Relaxed surfaces of LaRuPO (P4/nmm)

Miller indices refer to the conventional cell with roughly a = 4.1 Å, c = 8.5 Å. A slab's termination, or an adsorbate's site, needn't be the most stable one. Unless it was free, the lattice is the bulk crystal's, which may come from another functional.

A (102) slab (8 La, 8 O, 8 P and 8 Ru atoms), relaxed in r2SCAN:
32
Lattice="4.0424 0 0 0 11.7486 0 0 0 25.9056" pbc="T T F"
O 1.011 3.91 7.887
Ru 1.011 9.736 7.997
La 1.011 1.631 8.532
P 1.011 7.543 8.588
P 3.032 10.551 8.573
La 3.032 4.761 8.671
O 3.032 2.479 9.271
Ru 3.032 8.357 9.373
O 1.011 1.075 10.744
Ru 1.011 6.9 10.789
P 1.011 4.665 11.43
La 1.011 10.481 11.36
P 3.032 7.724 11.599
La 3.032 1.933 11.673
Ru 3.032 5.482 12.221
O 3.032 11.384 12.212
Ru 1.011 4.106 13.685
O 1.011 9.953 13.694
La 1.011 7.655 14.232
P 1.011 1.864 14.307
P 3.032 4.923 14.475
La 3.032 10.856 14.545
Ru 3.032 2.688 15.116
O 3.032 8.514 15.162
Ru 1.011 1.231 16.533
O 1.011 7.11 16.634
La 1.011 4.827 17.234
P 3.032 2.046 17.318
P 1.011 10.786 17.333
La 3.032 7.957 17.374
Ru 3.032 11.601 17.908
O 3.032 5.678 18.018

A (101) slab (6 La, 6 O, 6 P and 6 Ru atoms), relaxed in r2SCAN:
24
Lattice="4.0424 0 0 0 9.4343 0 0 0 25.7553" pbc="T T F"
P 1.011 6.354 7.938
O 1.011 2.668 8.325
Ru 3.032 7.202 8.455
La 3.032 3.687 8.806
La 1.011 0.649 9.573
O 3.032 1.709 10.074
Ru 1.011 6.411 10.207
P 3.032 7.465 10.729
P 1.011 4.473 11.478
O 1.011 0.82 11.918
Ru 3.032 5.515 11.972
La 3.032 1.936 12.492
La 1.011 8.272 13.264
Ru 1.011 4.693 13.783
O 3.032 9.389 13.837
P 3.032 5.735 14.278
P 1.011 2.743 15.027
Ru 3.032 3.798 15.548
O 1.011 8.499 15.681
La 3.032 0.125 16.182
La 1.011 6.521 16.949
Ru 1.011 3.007 17.3
O 3.032 7.54 17.43
P 3.032 3.854 17.818

A (001) slab (4 La, 4 O, 4 P and 4 Ru atoms), relaxed in r2SCAN with the first 7 atoms held:
16
Lattice="4.0424 0 0 0 4.0424 0 0 0 30.8087" pbc="T T F"
O 3.032 1.011 13.23
O 1.011 3.032 13.23
La 1.011 1.011 14.464
P 3.032 3.032 16.344
Ru 3.032 1.011 17.493
Ru 1.011 3.032 17.493
P 1.011 1.011 18.641
P 3.032 3.032 7.92
Ru 3.032 1.011 9.006
Ru 1.011 3.032 9.006
P 1.011 1.011 10.116
La 3.032 3.032 11.988
La 3.032 3.032 20.269
O 3.032 1.011 21.699
O 1.011 3.032 21.699
La 1.011 1.011 22.743

A (112) slab (10 La, 10 O, 10 P and 10 Ru atoms), relaxed in r2SCAN:
40
Lattice="5.7168 0 0 0 10.2639 0 0 0 26.2307" pbc="T T F"
P 0 8.649 7.941
La 2.858 3.779 8.084
O 1.513 2.111 8.373
O 4.203 2.111 8.373
Ru 1.5 7.1 8.505
Ru 4.217 7.1 8.505
La 2.858 0.225 8.806
P 0 5.379 8.933
La 0 2.201 10.128
P 2.858 7.305 10.34
O 1.435 0.366 10.67
O 4.282 0.366 10.67
Ru 1.42 5.499 10.771
Ru 4.297 5.499 10.771
La 0 8.812 11.228
P 2.858 3.763 11.297
La 2.858 0.567 12.57
P 0 5.642 12.601
Ru 1.433 3.896 13.115
Ru 4.284 3.896 13.115
O 1.424 9.028 13.115
O 4.293 9.028 13.115
P 0 2.149 13.629
La 2.858 7.224 13.661
P 2.858 4.028 14.934
La 0 9.243 15.002
Ru 1.42 2.293 15.46
Ru 4.297 2.293 15.46
O 1.435 7.425 15.561
O 4.282 7.425 15.561
P 2.858 0.486 15.89
La 0 5.59 16.103
P 0 2.412 17.298
La 2.858 7.566 17.425
Ru 1.5 0.692 17.726
Ru 4.217 0.692 17.726
O 1.513 5.68 17.858
O 4.203 5.68 17.858
La 2.858 4.012 18.147
P 0 9.406 18.29

A (103) slab (10 La, 10 O, 10 P and 10 Ru atoms), relaxed in r2SCAN with the first 13 atoms held:
40
Lattice="4.0424 0 0 0 14.8234 0 0 0 27.2632" pbc="T T F"
P 1.011 0.108 11.53
P 3.032 3.082 12.246
Ru 3.032 0.768 12.469
O 1.011 8.18 12.469
La 1.011 5.817 12.622
La 3.032 8.889 13.479
O 3.032 6.526 13.632
Ru 1.011 13.938 13.632
P 1.011 11.624 13.855
P 3.032 14.598 14.571
O 1.011 4.873 14.794
Ru 3.032 12.285 14.794
La 1.011 2.51 14.947
O 1.011 0.248 7.95
La 1.011 12.849 8.114
La 3.032 0.978 8.954
O 3.032 13.345 8.996
Ru 1.011 5.787 9.133
P 1.011 3.522 9.279
P 3.032 6.49 9.906
O 1.011 11.511 9.988
Ru 3.032 4.166 10.224
La 1.011 9.071 10.377
O 3.032 9.862 11.236
La 3.032 12.239 11.217
Ru 1.011 2.437 11.326
La 3.032 5.593 15.822
Ru 1.011 10.646 15.941
O 3.032 3.164 15.983
P 1.011 8.34 16.109
P 3.032 11.28 16.883
Ru 3.032 8.965 17.057
O 1.011 1.493 17.158
La 1.011 13.95 17.327
La 3.032 2.186 18.059
Ru 1.011 7.221 18.134
O 3.032 14.658 18.244
P 1.011 4.924 18.508
P 3.032 7.84 19.024
Ru 3.032 5.613 19.267

A (203) slab (14 La, 14 O, 14 P and 14 Ru atoms), relaxed in r2SCAN:
56
Lattice="4.0424 0 0 0 20.922 0 0 0 27.1691" pbc="T T F"
O 1.011 1.861 7.904
P 1.011 5.538 8.151
La 3.032 2.804 8.571
Ru 3.032 6.281 8.803
Ru 1.011 16.938 8.784
La 1.011 20.609 8.848
P 3.032 17.815 9.267
O 3.032 0.623 9.468
O 1.011 11.111 9.472
P 1.011 14.84 9.661
La 3.032 12.04 10.114
Ru 3.032 15.745 10.333
Ru 1.011 5.191 10.397
La 1.011 8.915 10.367
O 3.032 9.879 11.039
P 3.032 6.138 11.089
O 1.011 20.367 11.116
P 1.011 3.072 11.334
La 3.032 0.427 11.919
Ru 1.011 14.497 11.928
Ru 3.032 4.011 12.006
La 1.011 18.131 12.032
P 3.032 15.429 12.623
O 1.011 8.67 12.706
O 3.032 19.144 12.757
P 1.011 12.368 12.855
La 3.032 9.665 13.461
Ru 3.032 13.29 13.526
Ru 1.011 2.863 13.643
La 1.011 6.488 13.708
P 3.032 3.785 14.314
O 1.011 17.931 14.412
P 1.011 0.724 14.547
O 3.032 7.483 14.463
La 3.032 18.944 15.137
Ru 3.032 1.656 15.241
Ru 1.011 12.142 15.163
La 1.011 15.726 15.25
P 3.032 13.081 15.835
O 1.011 6.274 16.13
P 1.011 10.015 16.08
O 3.032 16.708 16.053
Ru 1.011 0.407 16.837
La 3.032 7.238 16.803
Ru 3.032 10.961 16.772
La 1.011 4.113 17.056
P 3.032 1.313 17.508
O 3.032 5.042 17.697
O 1.011 15.53 17.701
P 1.011 19.26 17.902
La 3.032 16.466 18.321
Ru 1.011 9.872 18.366
Ru 3.032 20.137 18.386
La 1.011 13.349 18.598
P 3.032 10.615 19.018
O 3.032 14.292 19.265

A (213) slab (14 La, 14 O, 14 P and 14 Ru atoms), relaxed in r2SCAN:
56
Lattice="9.039 0 0 -1.8078 10.1034 0 0 0 25.755" pbc="T T F"
O 4.022 9.031 7.927
Ru 5.139 4.249 8.134
La 5.711 7.592 8.05
P 3.233 5.505 8.175
P 0.299 3.249 8.665
O 6.655 9.455 8.664
La 6.829 0.975 8.765
Ru 7.602 4.606 8.824
Ru 1.37 5.067 9.425
La 2.25 8.616 9.352
O 0.582 10.09 9.467
P -0.461 6.552 9.588
O 5.014 0.524 10.145
P 5.874 4.071 10.247
La 3.149 2.029 10.253
Ru 4.052 5.557 10.27
La -1.278 9.579 10.728
O 7.704 1.003 10.911
Ru 6.783 6.085 11.011
P 4.958 7.508 11.136
P 2.227 5.082 11.622
O 1.364 1.513 11.684
Ru 0.446 6.541 11.737
La -0.453 3.017 11.869
La 5.892 0.478 12.366
O 4.06 1.992 12.451
Ru 3.155 7.024 12.501
P 1.354 8.481 12.624
P 7.685 6.076 13.131
O 6.787 2.461 13.304
Ru 5.884 7.533 13.254
La 4.955 3.975 13.389
La 2.26 1.436 13.886
Ru -0.446 8.015 14.018
O 0.444 2.94 14.071
P 6.812 9.474 14.133
P 4.081 7.048 14.619
Ru 2.256 8.471 14.744
O 3.143 3.45 14.844
La 1.278 4.977 15.027
P 4.973 0.381 15.508
La 7.698 2.424 15.502
Ru 4.987 8.999 15.485
O 5.833 3.929 15.61
P 0.461 8.004 16.167
O -0.582 4.466 16.288
Ru -1.37 9.489 16.33
La 6.789 5.94 16.403
Ru 1.437 9.95 16.931
La 4.018 3.478 16.99
P 1.509 1.204 17.09
O 2.384 5.101 17.091
Ru 5.708 0.203 17.621
P 5.806 9.051 17.58
La 3.328 6.964 17.705
O 5.017 5.525 17.828

A (113) slab (12 La, 12 O, 12 P and 12 Ru atoms), relaxed in r2SCAN with the first 16 atoms held:
48
Lattice="5.7168 0 0 2.8584 12.0913 0 0 0 27.0493" pbc="T T F"
P 2.858 5.806 11.85
Ru 1.429 3.983 12.044
Ru 4.288 3.983 12.044
P 2.858 2.159 12.237
La 5.717 10.898 12.919
O 4.288 9.015 13.051
O 7.146 9.015 13.051
La 5.717 7.131 13.184
P 5.717 3.779 13.866
Ru 1.429 1.955 14.059
Ru 4.288 1.955 14.059
P 5.717 0.132 14.252
La 2.858 8.871 14.934
O 4.288 6.987 15.066
O 7.146 6.987 15.066
La 2.858 5.104 15.199
P 2.858 9.649 7.924
Ru 4.354 8.029 8.15
Ru 7.079 8.029 8.15
P 2.858 6.265 8.254
La 2.858 2.858 9.039
O 1.515 1.148 9.059
O 4.201 1.148 9.059
La 5.717 11.314 9.137
P 5.717 7.864 9.978
Ru 1.431 6.01 10.052
Ru 4.286 6.01 10.052
P 5.717 4.215 10.239
La 5.717 0.893 10.79
O 4.294 11.076 10.991
O 7.139 11.076 10.99
La 2.858 9.184 11.153
P 2.858 1.733 15.87
Ru 4.278 12.004 16.069
Ru 7.155 12.004 16.069
P 5.717 10.146 16.169
La 5.717 6.915 16.899
La 5.717 3.01 17.236
O 1.424 4.973 17.159
O 4.293 4.973 17.159
P 2.858 11.738 17.901
Ru 4.338 9.962 17.974
Ru 7.095 9.962 17.974
P 2.858 8.268 18.236
La 2.858 1.051 18.913
La 2.858 4.644 18.898
O 1.506 2.807 19.022
O 4.211 2.807 19.022

A (201) slab (12 La, 12 O, 12 P and 12 Ru atoms), relaxed in r2SCAN:
48
Lattice="4.0424 0 0 0 17.5215 0 0 0 27.9698" pbc="T T F"
P 1.011 6.979 7.911
Ru 3.032 7.909 8.228
La 1.011 10.852 8.84
O 3.032 11.894 8.952
O 1.011 3.502 9.056
La 3.032 4.6 9.303
P 1.011 15.341 9.866
Ru 1.011 7.547 10.113
Ru 3.032 16.289 10.187
P 3.032 8.683 10.392
La 1.011 1.808 10.715
O 3.032 2.958 10.975
O 1.011 11.71 10.96
La 3.032 12.902 11.149
P 1.011 5.946 11.786
Ru 3.032 7.073 12.037
Ru 1.011 15.89 12.068
P 3.032 17.037 12.349
La 1.011 10.062 12.755
O 1.011 2.498 12.963
O 3.032 11.301 12.964
La 3.032 3.712 13.279
P 1.011 14.284 13.732
Ru 1.011 6.672 13.979
Ru 3.032 15.414 13.991
P 3.032 7.802 14.238
La 1.011 0.853 14.691
O 3.032 2.066 15.007
O 1.011 10.785 15.006
La 3.032 12.024 15.215
P 1.011 5.049 15.621
Ru 3.032 6.195 15.901
Ru 1.011 15.013 15.933
P 3.032 16.14 16.184
La 1.011 9.183 16.821
O 1.011 1.606 16.995
O 3.032 10.376 17.01
La 3.032 2.756 17.255
P 1.011 13.402 17.578
Ru 1.011 5.797 17.783
Ru 3.032 14.538 17.857
P 3.032 6.745 18.103
La 1.011 17.485 18.667
O 3.032 1.062 18.914
O 1.011 10.192 19.018
La 3.032 11.234 19.129
Ru 1.011 14.177 19.742
P 3.032 15.106 20.059

A (212) slab (14 La, 14 O, 14 P and 14 Ru atoms), relaxed in r2SCAN:
56
Lattice="9.039 0 0 1.8078 9.2595 0 0 0 27.3546" pbc="T T F"
P 1.2 2.858 7.988
La 3.87 4.929 8.189
O 2.188 6.359 8.263
Ru 5.959 1.999 8.513
O 4.806 6.681 9.039
Ru 8.518 2.279 9.229
La 3.175 8.269 9.39
P 4.14 1.22 9.629
P 6.771 3.769 9.558
La 9.453 5.732 9.627
Ru 2.268 2.544 9.94
O 7.793 7.171 9.967
O 10.432 7.602 10.707
Ru 4.955 2.973 10.817
La 5.927 6.495 11.115
La 8.564 9.059 11.056
P 3.14 4.371 11.159
P 0.425 1.892 11.277
O 4.067 7.978 11.516
Ru 7.679 3.338 11.657
Ru 1.347 3.687 12.434
O 6.776 8.327 12.409
La 3.168 0.539 12.788
P 8.588 5.115 12.81
P 5.87 2.646 12.927
La 2.278 7.217 12.894
O 9.491 8.69 13.247
Ru 4.065 4.059 13.26
Ru 6.782 4.411 14.095
O 3.164 9.04 14.108
P 4.977 5.825 14.428
La 8.569 1.254 14.46
P 2.259 3.356 14.544
La 7.679 7.931 14.567
O 4.071 0.144 14.945
Ru 9.5 4.784 14.921
Ru 3.168 5.133 15.697
O 6.78 0.493 15.838
P 1.383 6.579 16.078
La 4.92 1.976 16.239
P 7.707 4.1 16.196
La 4.091 8.671 16.298
Ru 5.891 5.498 16.538
O 0.414 0.869 16.648
O 3.054 1.299 17.387
Ru 8.579 5.926 17.415
La 1.394 2.739 17.728
P 6.707 7.251 17.725
P 4.075 4.701 17.797
La 7.672 0.202 17.964
Ru 2.329 6.192 18.125
O 6.041 1.79 18.316
Ru 4.888 6.472 18.842
O 8.659 2.112 19.092
La 6.977 3.541 19.166
P 9.647 5.613 19.366

A (313) slab (18 La, 18 O, 18 P and 18 Ru atoms), relaxed in r2SCAN:
72
Lattice="9.4343 0 0 -1.7321 12.6652 0 0 0 26.2854" pbc="T T F"
O 1.133 9.103 7.887
La 2.165 11.051 8.123
P 7.391 2.982 8.508
Ru 6.458 0.987 8.709
P 4.49 5.249 8.727
Ru 5.486 7.304 8.778
La 2.004 7.28 9.043
O 0.254 11.509 8.994
O 0.914 5.309 9.088
La -0.976 9.564 9.07
P 5.403 11.609 9.206
Ru 5.548 3.438 9.665
Ru 4.727 9.564 9.696
P 4.508 1.335 9.773
La 1.924 3.515 10.119
O -0.024 7.754 10.151
O 0.918 1.523 10.322
La 8.334 5.625 10.262
Ru 3.78 12.114 10.802
Ru 4.719 5.815 10.905
P 5.824 7.86 10.901
P 2.787 10.017 10.945
La 0.2 12.372 11.225
O -0.936 10.217 11.271
La 8.336 1.798 11.445
O -0.006 3.907 11.4
P 5.741 4.004 11.936
Ru 4.676 1.933 11.989
Ru 3.811 8.26 12.008
P 2.766 6.179 12.085
O 8.525 6.322 12.538
La 0.166 8.44 12.452
O 7.617 12.639 12.509
La 6.532 10.56 12.615
P 5.7 0.125 13.016
Ru 3.798 4.389 13.15
Ru 2.946 10.725 13.135
P 2.777 2.324 13.269
La 0.212 4.555 13.67
O 7.654 8.793 13.747
O 8.562 2.475 13.776
La 6.578 6.675 13.833
P 3.978 8.936 14.2
Ru 3.8 0.517 14.296
Ru 2.933 6.854 14.278
P 1.003 11.111 14.35
La 0.141 0.651 14.841
O 6.75 11.208 14.885
O 7.681 4.897 15.015
La 6.544 2.743 15.061
P 3.958 5.098 15.34
P 0.92 7.255 15.385
Ru 2.025 9.3 15.38
Ru 2.964 3 15.483
O 7.558 0.927 15.963
La 7.845 9.49 16.023
O 6.768 7.361 16.135
La 4.821 11.6 16.166
P 3.969 1.114 16.513
Ru 2.017 5.551 16.59
Ru 1.196 11.676 16.62
P 1.341 3.506 17.08
La 7.72 5.551 17.216
La 4.74 7.834 17.242
O 5.83 9.805 17.197
O 6.49 3.606 17.292
Ru 1.258 7.811 17.507
Ru 2.018 1.462 17.576
P 2.255 9.865 17.558
P -0.647 12.133 17.777
La 4.58 4.064 18.163
O 5.611 6.012 18.398

A (100) slab (6 La, 6 O, 6 P and 6 Ru atoms), relaxed in r2SCAN:
24
Lattice="4.0424 0 0 0 8.5244 0 0 0 25.746" pbc="T T F"
O 3.032 4.618 7.764
P 1.011 1.105 7.885
La 1.011 5.654 7.901
Ru 3.032 0.119 7.976
La 3.032 3.135 9.675
O 1.011 4.337 9.769
Ru 1.011 0.043 9.898
P 3.032 7.397 9.903
O 3.032 4.253 11.819
Ru 3.032 0.037 11.884
P 1.011 1.194 11.904
La 1.011 5.501 11.904
La 3.032 3.024 13.842
P 3.032 7.331 13.842
O 1.011 4.272 13.927
Ru 1.011 8.487 13.862
P 1.011 1.128 15.843
Ru 3.032 8.481 15.848
O 3.032 4.188 15.977
La 1.011 5.389 16.071
La 3.032 2.87 17.845
Ru 1.011 8.405 17.77
P 3.032 7.419 17.861
O 1.011 3.906 17.982
